Relaxed surfaces of TiSb (P213)

Miller indices refer to the conventional cell with roughly a = 5.4 Å. A slab's termination, or an adsorbate's site, needn't be the most stable one. Unless it was free, the lattice is the bulk crystal's, which may come from another functional.

A (100) slab (12 Sb and 12 Ti atoms), relaxed in r2SCAN:
24
Lattice="5.3928 0 0 0 5.3928 0 0 0 29.3579" pbc="T T F"
Sb 1.112 1.933 7.147
Ti 1.826 4.717 7.612
Sb 4.471 4.652 8.268
Ti 3.514 1.993 8.596
Ti 0.758 0.816 9.974
Sb 1.811 3.562 10.181
Sb 3.549 0.859 11.123
Ti 4.595 3.495 11.189
Sb 0.83 1.857 12.827
Ti 1.929 4.652 12.757
Sb 4.525 4.542 13.82
Ti 3.438 1.937 13.929
Ti 0.742 0.76 15.429
Sb 1.829 3.547 15.538
Sb 3.527 0.839 16.531
Ti 4.625 3.437 16.601
Sb 0.853 1.837 18.235
Ti 1.899 4.594 18.169
Sb 4.507 4.527 19.176
Ti 3.454 1.88 19.384
Ti 0.818 0.703 20.762
Sb 1.774 3.437 21.09
Ti 4.523 3.372 21.746
Sb 3.808 0.763 22.211

A (110) slab (12 Sb and 12 Ti atoms), relaxed in r2SCAN:
24
Lattice="5.3928 0 0 0 7.6266 0 0 0 25.6379" pbc="T T F"
Sb 1.987 1.761 7.304
Sb 0.62 6.231 7.887
Ti 4.852 1.128 8.141
Ti 3.361 5.786 8.998
Ti 0.84 3.806 9.2
Sb 3.597 3.15 9.701
Ti 1.883 0.774 9.946
Sb 4.527 0.026 10.664
Sb 1.801 5.726 11.196
Ti 4.585 4.871 11.837
Sb 0.857 2.611 11.865
Ti 3.445 1.907 12.653
Ti 0.749 0 12.984
Ti 1.889 4.662 13.801
Sb 3.553 6.922 13.773
Sb 4.497 3.807 14.442
Sb 1.831 1.881 14.974
Ti 4.58 1.133 15.692
Sb 0.9 6.383 15.937
Ti 3.536 5.727 16.438
Ti 0.665 3.747 16.64
Ti 2.156 0.778 17.497
Sb 3.317 3.303 17.751
Sb 4.683 0.145 18.334

A (210) slab (20 Sb and 20 Ti atoms), relaxed in r2SCAN:
40
Lattice="5.3928 0 0 0 12.0587 0 0 0 25.1086" pbc="T T F"
Sb 0.622 9.586 7.159
Sb 2.071 0.659 7.48
Sb 4.771 2.817 7.626
Sb 3.382 6.069 7.587
Ti 2.104 3.574 7.757
Ti 0.601 6.944 7.842
Ti 3.343 8.782 8.044
Ti 4.838 11.921 8.186
Ti 1.872 11.024 9.721
Sb 0.807 4.867 9.794
Ti 0.857 1.982 9.888
Sb 1.788 8.059 10.153
Sb 4.519 10.039 10.207
Ti 3.465 3.966 10.264
Ti 4.534 7.042 10.414
Sb 3.584 1.157 10.467
Sb 0.864 0.052 12.161
Ti 1.928 6.225 12.255
Ti 0.744 9.304 12.398
Sb 1.839 3.223 12.486
Sb 4.535 5.218 12.622
Ti 3.441 11.195 12.711
Ti 4.625 2.216 12.854
Sb 3.56 8.389 12.947
Sb 0.887 7.284 14.642
Ti 1.838 1.399 14.695
Ti 0.768 4.475 14.844
Sb 1.822 10.46 14.901
Sb 4.485 0.382 14.955
Ti 3.553 6.459 15.221
Sb 3.503 3.574 15.314
Ti 4.569 9.476 15.388
Ti 2.142 8.578 16.922
Ti 0.646 11.717 17.065
Ti 3.297 1.497 17.266
Ti 4.8 4.867 17.352
Sb 0.686 2.372 17.522
Sb 2.075 5.624 17.483
Sb 4.768 7.782 17.629
Sb 3.318 10.914 17.95

A (201) slab (20 Sb and 20 Ti atoms), relaxed in r2SCAN:
40
Lattice="5.3928 0 0 0 12.0587 0 0 0 28.0913" pbc="T T F"
Sb 2.303 2.145 7.567
Ti 5.045 2.252 8.432
Sb 3.756 4.706 8.826
Sb 0.608 11.762 8.827
Ti 1.072 5.015 8.931
Sb 1.485 7.701 9.557
Ti 3.376 11.907 10.025
Ti 1.895 2.597 10.28
Ti 4.407 6.866 10.645
Ti 0.755 9.999 10.862
Sb 4.536 2.086 11.149
Sb 3.531 9.536 11.511
Sb 0.784 4.858 11.589
Sb 1.795 0.385 12.193
Ti 3.404 4.462 12.453
Ti 1.898 7.401 12.498
Ti 4.549 11.847 13.073
Ti 0.728 2.712 13.4
Sb 4.489 6.887 13.447
Sb 0.818 9.707 13.756
Sb 3.515 2.351 14.336
Sb 1.793 5.172 14.644
Ti 3.425 9.346 14.691
Ti 1.853 0.211 15.018
Ti 4.594 4.657 15.593
Ti 0.707 7.597 15.638
Sb 4.491 11.674 15.898
Sb 3.481 7.201 16.502
Sb 0.834 2.522 16.58
Sb 1.839 9.973 16.943
Ti 3.451 2.059 17.229
Ti 1.71 5.193 17.446
Ti 4.591 9.462 17.811
Ti 0.679 0.152 18.066
Sb 4.181 4.358 18.534
Ti 3.769 7.044 19.16
Sb 3.305 0.297 19.264
Sb 1.059 7.352 19.265
Ti 2.349 9.807 19.659
Sb 5 9.913 20.524
